Relaxed structures from a DFT study of the reaction Si-CH3 + H2O → Si-OH + CH4 of one molecule with one Si-CH3 bond in organosilicate glass (SiCOH) with two methyl groups to three Si (modelled as Si27C18O45H54)

They can include metastable forms, forms that only their symmetry keeps from distorting, and reference structures, such as a clean host or a free molecule. Many lattices were held, and may come from another functional. Learned potentials proposed many of the starting structures, and made any amorphous part.

A cell of the film with the gas or its products, at a minimum along the reaction's path (18 C, 56 H, 46 O and 27 Si atoms), relaxed in r2SCAN+rVV10:
147
Lattice="12.1381 -0.1756 0.0355 -0.1779 12.2876 0.3125 0.0369 0.3095 12.2571" pbc="T T T"
O 0.087 0.866 0.09
O 1.221 7.199 0.306
C 4.483 10.409 0.537
H 4.041 9.408 0.616
O 1.98 11.612 0.581
H 9.288 2.974 0.757
O 4.146 0.855 1.04
C 9.972 2.157 1.004
H 5.492 10.375 0.955
H 11.761 4.311 1.094
O 7.089 4.397 1.129
C 11.203 5.247 1.105
Si 10.697 9.268 1.115
H 9.369 1.286 1.287
Si 5.544 1.62 1.259
O 4.583 6.617 1.264
O 11.707 10.534 1.33
Si 3.381 11.619 1.373
Si 0.144 6.839 1.477
H 8.603 10.486 1.46
H 8.362 8.738 1.578
O 6.668 0.533 1.729
H 10.402 5.15 1.843
O 11.37 7.971 1.803
C 9.041 9.557 1.837
H 10.549 2.47 1.881
O 5.445 2.792 2.383
Si 6.523 4.014 2.629
O 0.993 6.512 2.839
Si 4.897 6.604 2.841
H 9.075 9.621 2.928
O 3.113 11.272 2.939
O 5.785 7.91 3.218
O 6.382 10.476 3.236
O 5.717 5.28 3.251
O 2.131 8.87 3.322
H 8.386 2.624 3.416
Si 6.764 12.042 3.433
H 11.553 0.085 3.543
H 1.495 1.39 3.553
H -0.031 4.625 3.602
C 7.89 3.541 3.746
O 3.509 6.623 3.67
O 11.383 3.823 3.784
H 8.654 4.324 3.783
Si 2.049 7.311 3.775
O 8.325 12.183 3.812
H 1.869 3.086 3.891
H 11.064 10.638 3.946
Si 2.876 10.124 4.038
Si 5.805 9.245 4.122
O 6.017 0.389 4.285
H 3.05 1.829 4.265
C 1.98 2.063 4.267
H 10.686 6.121 4.501
C 11.015 11.573 4.512
H 11.61 3.347 4.6
O 4.304 9.601 4.612
H 7.519 3.376 4.762
H 10.721 7.837 4.971
Si 9.318 11.929 5.09
C 10.804 6.809 5.342
O 1.549 7.251 5.3
O 2.03 10.686 5.288
O 6.726 9.044 5.433
H 11.704 11.481 5.355
O 9.41 0.979 5.708
Si 5.642 0.26 5.869
Si 1.293 1.885 5.967
O 11.818 1.975 6.007
H 9.97 6.638 6.033
O 8.741 10.668 5.95
H 9.649 4.099 6.083
H 5.446 2.653 6.21
Si 0.269 6.763 6.18
O 3.89 12.238 6.3
O 1.557 0.396 6.57
O 0.555 5.198 6.551
Si 7.357 10.061 6.553
Si 2.479 11.51 6.635
C 5.987 1.848 6.722
Si 10.357 1.839 6.72
H 7.054 2.082 6.712
H 3.696 5.524 6.726
O 6.313 11.296 6.8
O 1.972 2.989 6.953
C 9.669 3.519 7.01
H 8.655 3.485 7.421
Si 1.637 4.467 7.539
O 0.282 7.667 7.524
H 10.311 4.045 7.726
C 3.198 5.433 7.698
H 5.64 1.821 7.76
H 8.287 8.269 7.906
H 3.295 9.579 7.887
O 10.502 1.032 8.121
H 3.003 6.442 8.076
C 7.64 9.13 8.1
C 2.621 10.417 8.094
H 3.892 4.942 8.391
H 1.646 10.012 8.37
H 6.685 8.759 8.481
H 9.802 6.673 8.844
H 7.318 12.3 8.757
H 8.113 9.743 8.873
O 0.871 4.315 8.966
H 3.007 10.971 8.957
Si 12.036 7.65 9.119
C 7.905 0.526 9.318
H 7.574 1.569 9.29
Si 9.735 0.423 9.419
O 11.688 9.226 9.351
H 7.262 4.156 9.622
C 10.592 6.609 9.6
H 10.864 5.554 9.712
O 1.234 7.464 9.932
O 9.983 11.143 9.875
H 2.156 1.698 10.066
H 3.384 2.972 10.206
H 6.506 7.508 10.294
Si 1.145 3.889 10.512
H 10.17 6.966 10.546
Si 11.16 10.227 10.491
H 7.292 12.362 10.529
C 2.443 2.596 10.625
C 7.749 4.332 10.588
H 8.195 5.331 10.556
O 10.21 1.229 10.738
H 8.557 3.603 10.697
O 0.211 11.366 11.017
O 11.845 3.261 11.159
Si 1.894 6.811 11.246
O 3.484 7.085 11.176
O 1.611 5.224 11.322
C 6.26 7.75 11.333
H 6.034 8.818 11.39
O 5.208 5.131 11.633
H 2.638 2.308 11.661
O 10.6 9.352 11.748
H 4.585 10.963 11.728
Si 11.09 2.001 11.858
Si 6.517 4.202 11.943
Si 4.869 6.705 11.929
H 7.157 7.565 11.936
O 6.045 2.642 12.129
H 10.785 5.678 12.375
Si 0.454 11.946 12.524

A cell of the film with the gas or its products, at a minimum along the reaction's path (18 C, 56 H, 46 O and 27 Si atoms), relaxed in r2SCAN+rVV10:
147
Lattice="12.1381 -0.1756 0.0355 -0.1779 12.2876 0.3125 0.0369 0.3095 12.2571" pbc="T T T"
Si 0.178 11.746 0.347
H 9.192 3.35 0.405
H 10.841 5.104 0.448
H 3.702 9.914 0.403
C 4.142 10.919 0.402
H 8.826 1.631 0.642
C 9.636 2.366 0.571
H 5.177 10.844 0.748
O 6.996 4.643 0.97
O 1.606 11.989 1.005
O 3.819 1.302 1.096
Si 10.491 9.3 1.055
Si 5.263 2.004 1.218
O 4.492 6.876 1.175
H -0.051 4.518 1.396
C 11.391 5.185 1.389
H 8.305 10.336 1.415
O 11.393 10.648 1.379
H 10.14 2.386 1.543
Si 0.146 6.958 1.461
Si 3.147 12.031 1.478
O 6.352 0.868 1.623
H 8.224 8.582 1.607
O 11.233 8.007 1.671
C 8.839 9.465 1.804
H 10.671 5.078 2.207
O 5.313 3.178 2.341
Si 6.472 4.335 2.502
Si 4.904 6.944 2.73
O 1.123 6.939 2.752
H 8.91 9.575 2.892
H 10.948 11.553 2.905
Si 6.862 0.117 2.956
O 5.818 8.264 2.967
O 3.241 11.61 3.04
O 8.446 0.409 3.081
O 5.771 5.651 3.138
O 6.416 10.819 3.062
H 8.381 2.949 3.22
O 2.2 9.25 3.458
C 7.862 3.839 3.585
H 8.587 4.657 3.656
O 3.588 7.004 3.663
O 10.839 12.143 3.673
Si 2.112 7.662 3.791
Si 5.939 9.542 3.939
H 0.989 0.988 4.002
Si 9.625 0.036 4.145
H 1.099 2.754 4.092
Si 3.053 10.451 4.14
H 2.568 1.777 4.218
O 6.087 0.634 4.277
H 10.923 5.985 4.289
C 1.507 1.817 4.491
H 7.5 3.629 4.596
H 10.746 7.713 4.619
O 4.5 9.87 4.594
C 10.879 6.732 5.087
O 6.989 9.269 5.134
O 9.792 1.256 5.187
O 8.974 10.973 5.226
O 1.557 7.481 5.292
O 2.35 11.012 5.464
H 9.994 6.522 5.697
H 11.901 11.175 5.703
Si 5.988 0.424 5.901
H 10.268 4.137 6.046
Si 0.271 6.853 6.077
H 11.064 9.663 6.104
Si 7.801 10.296 6.127
Si 1.302 1.784 6.318
O 0.647 5.314 6.446
H 7.434 2.319 6.461
H 5.713 2.763 6.494
C 11.608 10.513 6.516
O 6.787 11.47 6.628
O 4.3 12.342 6.608
Si 10.286 1.776 6.652
H 3.775 5.597 6.74
O 11.881 1.589 6.805
C 6.439 1.984 6.753
C 9.877 3.554 6.885
Si 2.871 11.63 6.888
O 1.999 0.491 7.021
O 2.014 3.105 6.956
H 8.808 3.759 6.982
H 0.352 10.326 6.997
H 9.117 8.536 7.162
H 10.968 11.04 7.224
O 0.053 7.712 7.436
Si 1.671 4.591 7.492
C 8.452 9.322 7.533
C 3.231 5.553 7.69
O 9.529 0.844 7.758
H 6.428 1.854 7.839
H 10.379 3.91 7.792
H 3.751 9.567 7.847
H 3.022 6.58 8.009
H 7.626 8.845 8.071
H 9.02 9.937 8.234
C 3.043 10.335 8.177
H 3.887 5.097 8.44
H 2.091 9.844 8.4
O 0.846 4.473 8.895
H 9.592 6.965 9.062
Si 11.937 7.69 9.058
H 3.418 10.764 9.112
Si 9.498 0.431 9.323
O 11.716 9.274 9.381
H 7.014 4.312 9.468
H 10.675 5.636 9.527
H 7.094 11.684 9.493
C 10.49 6.709 9.634
O 1.17 7.418 9.761
O 10.23 11.381 9.819
H 1.955 1.75 9.906
H 7.182 0.983 9.971
H 3.293 2.901 10.051
H 6.145 8.179 10.149
O 10.135 1.651 10.189
C 7.601 12.357 10.192
Si 1.135 3.999 10.424
C 7.563 4.409 10.412
H 8.149 5.332 10.358
C 2.329 2.606 10.48
H 8.258 3.568 10.483
Si 11.214 10.307 10.496
H 10.281 6.924 10.688
O 11.835 3.43 11.113
Si 1.824 6.897 11.132
O 3.365 7.369 11.108
O 1.706 5.288 11.249
C 6.081 8.208 11.242
O 0.319 11.261 11.184
H 7.613 11.876 11.177
Si 10.877 2.191 11.532
H 2.512 2.291 11.51
O 5.169 5.512 11.458
H 5.872 9.239 11.541
H 7.063 7.933 11.644
H 4.181 11.589 11.625
O 10.43 9.5 11.681
Si 6.366 4.465 11.802
Si 4.777 7.05 11.829
O 11.808 1.003 12.127
O 5.722 2.977 12.052
O 1.065 7.578 12.388

A cell of the film after the reaction, with the volatile product taken out (17 C, 52 H, 46 O and 27 Si atoms), relaxed in r2SCAN+rVV10:
142
Lattice="12.1381 -0.1756 0.0355 -0.1779 12.2876 0.3125 0.0369 0.3095 12.2571" pbc="T T T"
H 9.195 3.357 0.434
H 10.784 5.192 0.371
Si 0.191 11.786 0.357
C 4.112 10.771 0.503
C 9.656 2.381 0.594
H 3.659 9.774 0.571
H 8.859 1.632 0.668
H 5.153 10.701 0.834
O 7.015 4.606 0.986
Si 10.499 9.332 1.03
O 1.62 11.986 1.028
O 3.907 1.205 1.085
Si 5.331 1.94 1.219
O 4.553 6.897 1.17
H 12.03 4.388 1.321
C 11.353 5.246 1.304
Si 0.146 6.995 1.401
H 8.272 10.305 1.367
O 11.375 10.694 1.365
Si 3.157 11.968 1.522
O 6.457 0.843 1.642
H 10.165 2.408 1.563
H 8.25 8.547 1.557
O 11.262 8.06 1.662
C 8.831 9.452 1.759
H 10.645 5.144 2.134
O 5.329 3.122 2.337
Si 6.478 4.287 2.512
O 1.135 6.905 2.681
Si 4.928 6.915 2.735
H 8.89 9.562 2.847
Si 6.946 0.065 2.969
O 5.842 8.22 3.038
H 11.035 11.459 3.004
O 8.553 0.218 3.062
O 5.768 5.602 3.137
O 6.377 10.789 3.103
O 3.205 11.608 3.104
H 8.412 2.927 3.2
O 2.203 9.214 3.394
C 7.851 3.772 3.609
O 3.586 6.96 3.63
Si 2.114 7.625 3.73
H 8.546 4.603 3.769
O 10.93 11.95 3.838
H 0.989 0.996 3.942
H 1.008 2.768 4.024
Si 5.914 9.515 3.993
H 2.526 1.869 4.146
Si 3.007 10.402 4.154
O 6.249 0.662 4.3
H 10.885 6.125 4.257
C 1.466 1.854 4.422
Si 9.498 12.206 4.522
H 7.461 3.469 4.586
O 4.455 9.821 4.616
H 10.711 7.831 4.697
C 10.856 6.822 5.099
O 9.774 1.207 5.177
O 1.558 7.454 5.228
O 6.958 9.278 5.2
O 9.01 10.915 5.379
O 2.246 10.893 5.481
H 9.985 6.573 5.714
Si 5.976 0.409 5.896
H 10.341 4.127 5.98
Si 0.265 6.915 6.059
Si 1.277 1.807 6.25
Si 7.771 10.275 6.219
H 5.687 2.763 6.446
O 4.256 12.287 6.405
O 0.593 5.38 6.486
Si 10.271 1.776 6.622
H 8.786 3.769 6.75
H 3.728 5.626 6.673
O 6.76 11.466 6.692
O 11.865 1.571 6.766
H 7.343 2.232 6.833
C 9.858 3.561 6.781
Si 2.837 11.619 6.83
O 1.999 0.518 6.933
C 6.291 1.944 6.852
O 1.966 3.14 6.885
H 9.067 8.516 7.249
O 0.107 7.854 7.375
Si 1.647 4.613 7.47
C 3.225 5.55 7.643
C 8.398 9.295 7.63
H 10.256 3.936 7.731
O 9.516 0.9 7.771
H 5.999 1.8 7.897
H 3.695 9.594 7.899
H 3.047 6.564 8.014
H 7.581 8.812 8.174
C 3.05 10.425 8.204
H 3.905 5.049 8.342
H 8.97 9.914 8.327
H 2.088 10.013 8.52
O 0.858 4.46 8.887
H 9.651 7.038 9.03
Si 11.998 7.786 9.003
H 3.506 10.911 9.074
Si 9.499 0.475 9.333
O 11.764 9.364 9.343
H 10.762 5.706 9.42
H 7.029 4.306 9.477
H 7.085 11.749 9.513
C 10.566 6.773 9.569
O 1.23 7.492 9.704
O 10.224 11.419 9.817
H 7.197 1.06 9.968
H 2.003 1.783 9.971
H 3.32 2.959 10.128
H 6.242 7.997 10.11
O 10.157 1.676 10.209
C 7.601 12.422 10.206
Si 1.14 4.031 10.428
C 7.575 4.428 10.421
H 8.123 5.375 10.364
C 2.35 2.656 10.538
H 8.304 3.616 10.49
Si 11.235 10.362 10.48
H 10.38 6.946 10.635
O 11.838 3.472 11.118
Si 1.841 6.951 11.092
O 3.396 7.371 11.111
O 1.689 5.347 11.22
C 6.126 8.133 11.19
O 0.326 11.326 11.18
H 7.603 11.956 11.198
H 5.886 9.185 11.375
Si 10.898 2.225 11.548
O 5.159 5.462 11.497
H 2.515 2.357 11.576
H 7.092 7.918 11.662
O 10.466 9.524 11.654
H 4.137 11.379 11.706
Si 6.383 4.435 11.817
Si 4.805 7.021 11.825
O 5.781 2.927 12.055
O 11.857 1.062 12.151
O 1.058 7.645 12.328

A cell of the film after the reaction, with the volatile product taken out (17 C, 52 H, 46 O and 27 Si atoms), relaxed in r2SCAN+rVV10:
142
Lattice="12.1381 -0.1756 0.0355 -0.1779 12.2876 0.3125 0.0369 0.3095 12.2571" pbc="T T T"
H 9.194 3.361 0.433
H 10.778 5.198 0.369
Si 0.191 11.79 0.362
C 4.106 10.773 0.511
C 9.656 2.386 0.597
H 3.651 9.778 0.58
H 8.86 1.637 0.675
H 5.147 10.7 0.84
O 7.017 4.608 0.991
Si 10.495 9.338 1.022
O 1.616 11.994 1.043
O 3.908 1.208 1.093
Si 5.333 1.943 1.227
O 4.575 6.911 1.163
H 12.032 4.393 1.308
C 11.353 5.251 1.298
H 8.262 10.301 1.346
Si 0.144 7 1.395
O 11.369 10.699 1.365
Si 3.155 11.972 1.531
H 10.166 2.42 1.566
H 8.249 8.544 1.554
O 6.457 0.847 1.656
O 11.258 8.064 1.652
C 8.825 9.455 1.748
H 10.652 5.145 2.132
O 5.327 3.127 2.341
Si 6.478 4.291 2.517
O 1.129 6.912 2.678
Si 4.934 6.923 2.732
H 8.88 9.575 2.835
Si 6.951 0.069 2.982
O 5.845 8.226 3.047
H 11.031 11.448 3.011
O 8.559 0.219 3.069
O 5.77 5.608 3.139
O 6.378 10.795 3.12
O 3.208 11.614 3.113
H 8.386 2.905 3.225
O 2.199 9.22 3.392
C 7.847 3.772 3.617
O 3.584 6.965 3.615
H 8.563 4.59 3.75
Si 2.113 7.63 3.724
O 10.93 11.924 3.854
H 0.979 0.99 3.958
H 0.989 2.762 4.024
Si 5.911 9.519 4.006
H 2.513 1.872 4.144
Si 3.003 10.404 4.159
O 6.263 0.671 4.316
H 10.894 6.126 4.255
C 1.455 1.855 4.427
Si 9.5 12.203 4.533
H 7.458 3.503 4.604
O 4.448 9.821 4.623
H 10.719 7.832 4.693
C 10.864 6.824 5.097
O 9.79 1.211 5.178
O 1.564 7.454 5.224
O 6.951 9.28 5.216
O 8.996 10.926 5.401
O 2.235 10.892 5.484
H 9.991 6.576 5.71
Si 5.969 0.413 5.907
H 10.335 4.139 5.982
Si 0.272 6.918 6.057
Si 7.758 10.279 6.238
Si 1.277 1.816 6.256
O 4.245 12.294 6.39
H 5.711 2.775 6.452
O 0.598 5.384 6.488
Si 10.273 1.787 6.623
H 8.773 3.767 6.733
H 3.751 5.609 6.687
O 6.741 11.464 6.712
O 11.867 1.591 6.781
C 9.847 3.569 6.777
Si 2.831 11.623 6.828
O 1.994 0.522 6.936
C 6.279 1.94 6.877
H 7.337 2.203 6.907
O 1.976 3.146 6.886
H 9.066 8.528 7.26
O 0.116 7.86 7.371
Si 1.653 4.618 7.473
C 3.228 5.558 7.649
C 8.389 9.298 7.646
H 10.23 3.946 7.733
O 9.517 0.909 7.771
H 5.938 1.799 7.909
H 3.7 9.601 7.895
H 3.044 6.582 7.99
H 7.576 8.804 8.186
C 3.053 10.43 8.203
H 8.955 9.917 8.347
H 3.895 5.077 8.374
H 2.093 10.015 8.522
O 0.864 4.462 8.889
H 9.66 7.034 9.012
Si 12.007 7.789 9
H 3.51 10.917 9.071
Si 9.507 0.475 9.33
O 11.781 9.367 9.345
H 10.773 5.711 9.423
H 7.029 4.32 9.482
H 7.109 11.716 9.511
C 10.571 6.778 9.561
O 1.236 7.487 9.701
O 10.25 11.43 9.804
H 7.197 1.03 9.957
H 1.99 1.778 9.989
H 3.312 2.95 10.122
H 6.218 8.003 10.079
O 10.15 1.679 10.213
C 7.613 12.4 10.201
Si 1.139 4.032 10.431
C 7.578 4.43 10.425
H 8.132 5.373 10.376
C 2.345 2.654 10.545
H 8.301 3.612 10.486
Si 11.248 10.369 10.477
H 10.376 6.959 10.625
O 11.835 3.475 11.116
Si 1.844 6.95 11.092
O 3.399 7.369 11.112
O 1.689 5.347 11.225
C 6.126 8.131 11.163
O 0.337 11.327 11.188
H 7.62 11.94 11.196
H 5.895 9.183 11.36
Si 10.896 2.228 11.549
O 5.162 5.46 11.5
H 2.519 2.364 11.584
H 7.101 7.91 11.612
O 10.466 9.535 11.646
H 4.13 11.38 11.713
Si 6.387 4.435 11.822
Si 4.812 7.023 11.819
O 11.856 1.065 12.149
O 5.785 2.926 12.062
O 1.06 7.649 12.324

A cell of the film after the gas was taken out (18 C, 54 H, 45 O and 27 Si atoms), relaxed in r2SCAN+rVV10:
144
Lattice="12.1381 -0.1756 0.0355 -0.1779 12.2876 0.3125 0.0369 0.3095 12.2571" pbc="T T T"
O -0.008 0.792 0.144
O 1.11 7.163 0.219
H 10.776 5.077 0.324
Si 0.395 11.588 0.306
C 4.47 10.459 0.529
H 4.032 9.456 0.609
O 1.956 11.643 0.624
H 9.282 3.004 0.754
H 5.483 10.427 0.935
O 4.131 0.901 1.038
C 9.907 2.136 0.98
O 7.103 4.421 1.106
Si 10.684 9.199 1.12
H 9.248 1.294 1.216
Si 5.532 1.663 1.248
H 11.968 4.201 1.281
C 11.318 5.079 1.275
O 4.567 6.657 1.265
O 11.742 10.424 1.357
Si 3.374 11.662 1.386
Si 0.155 6.782 1.484
H 8.631 10.482 1.476
H 8.335 8.742 1.596
O 6.658 0.58 1.714
O 11.292 7.856 1.783
H 10.483 2.368 1.881
C 9.042 9.539 1.851
H 10.582 4.97 2.079
O 5.446 2.839 2.373
Si 6.532 4.053 2.607
O 1.091 6.575 2.796
Si 4.923 6.653 2.835
H 9.082 9.603 2.942
O 3.147 11.323 2.958
O 5.752 5.33 3.229
O 5.821 7.96 3.182
O 6.401 10.522 3.208
O 2.177 8.917 3.332
H 8.428 2.69 3.386
Si 6.785 12.086 3.411
H 11.568 0.116 3.476
H 1.461 1.353 3.553
C 7.897 3.581 3.732
O 3.565 6.681 3.707
O 8.356 12.224 3.749
H 1.555 3.105 3.832
H 8.618 4.403 3.807
Si 2.096 7.356 3.779
H 11.08 10.676 3.932
Si 5.842 9.286 4.098
Si 2.919 10.166 4.052
C 1.855 2.125 4.222
H 2.948 2.07 4.175
O 6.07 0.428 4.289
H 10.838 5.954 4.411
C 11.036 11.626 4.471
O 4.352 9.643 4.613
H 7.518 3.374 4.737
H 10.731 7.682 4.781
Si 9.336 11.987 5.041
C 10.853 6.687 5.223
O 1.565 7.279 5.293
O 2.07 10.71 5.306
H 11.732 11.558 5.312
O 6.78 9.078 5.395
O 9.402 1.048 5.638
Si 5.68 0.286 5.869
H 9.988 6.499 5.869
O 8.766 10.729 5.911
Si 1.267 1.918 5.954
O 11.804 1.971 6.094
H 9.594 4.124 6.139
Si 0.281 6.76 6.149
H 5.51 2.678 6.242
O 3.924 12.282 6.284
Si 7.4 10.095 6.522
O 1.585 0.435 6.55
O 0.587 5.223 6.582
Si 2.514 11.559 6.638
C 6.036 1.859 6.746
Si 10.321 1.853 6.723
H 7.105 2.08 6.755
H 3.728 5.518 6.824
O 6.335 11.306 6.793
O 2.009 3.013 6.907
C 9.645 3.53 7.055
H 8.647 3.498 7.502
O 0.192 7.701 7.468
Si 1.65 4.456 7.555
H 5.674 1.819 7.778
H 10.314 4.045 7.753
C 3.205 5.419 7.782
H 8.356 8.284 7.821
H 3.349 9.655 7.922
C 7.716 9.141 8.05
O 10.367 0.987 8.096
C 2.657 10.482 8.112
H 3.003 6.424 8.164
H 6.769 8.763 8.445
H 1.685 10.062 8.379
H 3.88 4.919 8.488
H 8.207 9.737 8.823
H 9.748 6.707 8.932
H 7.223 12.203 8.866
O 0.847 4.228 8.955
H 3.022 11.05 8.974
Si 12.02 7.639 9.084
C 7.839 0.429 9.414
Si 9.675 0.38 9.427
H 7.479 1.462 9.417
O 11.701 9.212 9.367
H 7.218 4.157 9.599
H 10.87 5.527 9.629
C 10.599 6.588 9.611
O 1.24 7.406 9.845
O 9.981 11.117 9.888
H 2.134 1.634 10.095
H 3.371 2.9 10.212
H 6.434 7.55 10.263
Si 1.135 3.834 10.507
H 8.148 5.365 10.493
Si 11.155 10.201 10.507
C 2.428 2.54 10.639
C 7.718 4.361 10.553
H 10.266 6.882 10.613
H 7.283 12.241 10.639
O 10.182 1.221 10.713
H 8.539 3.645 10.662
O 0.204 11.334 11.049
O 11.848 3.209 11.188
Si 1.856 6.78 11.196
O 3.44 7.091 11.187
O 1.607 5.187 11.283
C 6.204 7.8 11.303
H 5.961 8.865 11.353
O 5.196 5.169 11.638
H 2.623 2.269 11.679
H 4.558 11.018 11.72
O 10.578 9.32 11.752
Si 11.052 1.961 11.857
Si 6.506 4.237 11.925
Si 4.837 6.74 11.927
H 7.114 7.636 11.892
O 6.028 2.68 12.114

A cell of the film with the gas or its products, at a minimum along the reaction's path (18 C, 56 H, 46 O and 27 Si atoms), relaxed in r2SCAN+rVV10:
147
Lattice="12.1381 -0.1756 0.0355 -0.1779 12.2876 0.3125 0.0369 0.3095 12.2571" pbc="T T T"
O 1.191 7.17 0.334
H 10.942 4.947 0.446
H 9.287 3.203 0.47
H 3.896 9.692 0.566
C 4.368 10.683 0.567
H 8.925 1.487 0.74
C 9.731 2.225 0.665
O 1.852 11.889 0.703
Si 10.693 9.162 1.049
H 5.36 10.595 1.014
O 4.01 1.115 1.134
O 7.086 4.54 1.065
O 4.579 6.768 1.244
Si 5.435 1.846 1.285
O 11.793 10.348 1.297
H 0.029 4.341 1.408
C 11.469 5.006 1.402
H 8.694 10.532 1.402
H 8.315 8.804 1.485
Si 3.276 11.868 1.454
H 10.214 2.274 1.647
Si 0.195 6.783 1.561
O 6.543 0.738 1.709
O 11.232 7.794 1.72
C 9.056 9.562 1.758
H 10.728 4.882 2.198
O 5.422 3.023 2.407
Si 6.55 4.209 2.589
Si 4.955 6.81 2.808
H 11.589 0.176 2.876
O 1.088 6.717 2.913
H 9.093 9.605 2.851
O 3.072 11.483 3.021
O 8.649 0.166 3.115
O 5.851 8.132 3.09
O 5.811 5.509 3.217
O 6.494 10.681 3.157
H 8.482 2.858 3.29
Si 6.874 12.249 3.343
O 2.181 9.058 3.449
C 7.93 3.716 3.686
O 3.613 6.845 3.706
H 11.257 10.766 3.664
H 8.63 4.549 3.813
H 1.565 1.145 3.904
Si 2.134 7.485 3.858
Si 5.929 9.438 4.031
C 11.168 11.794 4.02
H 1.182 2.863 4.123
Si 2.973 10.306 4.111
O 6.337 0.53 4.367
H 2.819 2.271 4.428
H 10.897 6.068 4.38
C 1.757 2.02 4.527
O 4.447 9.809 4.566
H 7.559 3.437 4.676
Si 9.501 12.15 4.673
H 11.9 11.926 4.816
H 10.794 7.761 4.912
O 9.677 1.206 5.283
C 10.917 6.727 5.252
O 6.884 9.176 5.303
O 1.639 7.36 5.385
O 2.214 10.816 5.446
O 8.848 10.911 5.493
Si 5.954 0.315 5.942
H 10.059 6.48 5.887
H 10.234 4.119 6.138
H 0.345 10.3 6.054
Si 0.344 6.747 6.169
Si 1.35 1.785 6.311
Si 7.674 10.185 6.333
O 4.195 12.287 6.332
H 5.793 2.7 6.446
O 11.579 10.102 6.442
O 0.688 5.188 6.507
O 11.902 1.601 6.658
Si 10.293 1.745 6.689
O 6.609 11.323 6.838
Si 2.829 11.551 6.793
O 1.943 0.396 6.923
C 6.285 1.839 6.911
H 3.795 5.535 6.86
H 7.354 2.04 6.995
C 9.851 3.51 6.961
H 8.774 3.679 7.042
O 2.051 3.004 7.132
H 9.145 8.554 7.31
H 11.674 9.847 7.372
Si 1.694 4.51 7.603
O 0.232 7.571 7.558
C 8.342 9.183 7.71
C 3.241 5.492 7.805
H 3.828 9.568 7.803
O 9.655 0.801 7.851
H 5.878 1.731 7.923
H 10.327 3.866 7.882
H 3.02 6.519 8.113
H 7.572 8.537 8.142
C 3.103 10.323 8.127
H 2.174 9.809 8.393
H 8.77 9.804 8.499
H 3.896 5.05 8.565
O 0.853 4.423 9.001
H 3.487 10.802 9.033
H 9.684 6.813 9.05
Si 11.999 7.62 9.142
O 11.695 9.232 9.273
Si 9.528 0.365 9.399
H 7.049 11.813 9.532
H 7.116 4.189 9.56
H 10.784 5.555 9.649
C 10.553 6.624 9.691
C 7.769 0.181 9.909
H 7.257 1.149 9.937
O 10.092 11.213 9.895
H 2.151 1.73 9.965
O 1.19 7.474 9.969
H 3.419 2.963 10.067
H 6.287 7.935 10.205
O 10.272 1.49 10.302
H 8.163 5.331 10.409
C 2.488 2.61 10.525
Si 1.209 3.926 10.513
C 7.662 4.363 10.495
Si 11.221 10.22 10.46
H 8.428 3.588 10.582
H 10.274 6.886 10.717
O 0.327 11.267 11.017
O 11.961 3.257 11.236
O 3.455 7.248 11.175
H 7.528 12.036 11.227
O 1.723 5.238 11.334
Si 1.897 6.842 11.266
C 6.19 8.024 11.292
H 2.721 2.304 11.548
H 5.983 9.072 11.528
O 5.228 5.353 11.565
Si 10.993 2.026 11.654
H 7.157 7.763 11.738
O 10.618 9.311 11.672
H 4.518 11.304 11.779
Si 6.472 4.352 11.892
Si 4.861 6.908 11.902
O 5.896 2.835 12.126
O 11.89 0.828 12.286
Si 0.386 11.906 12.521
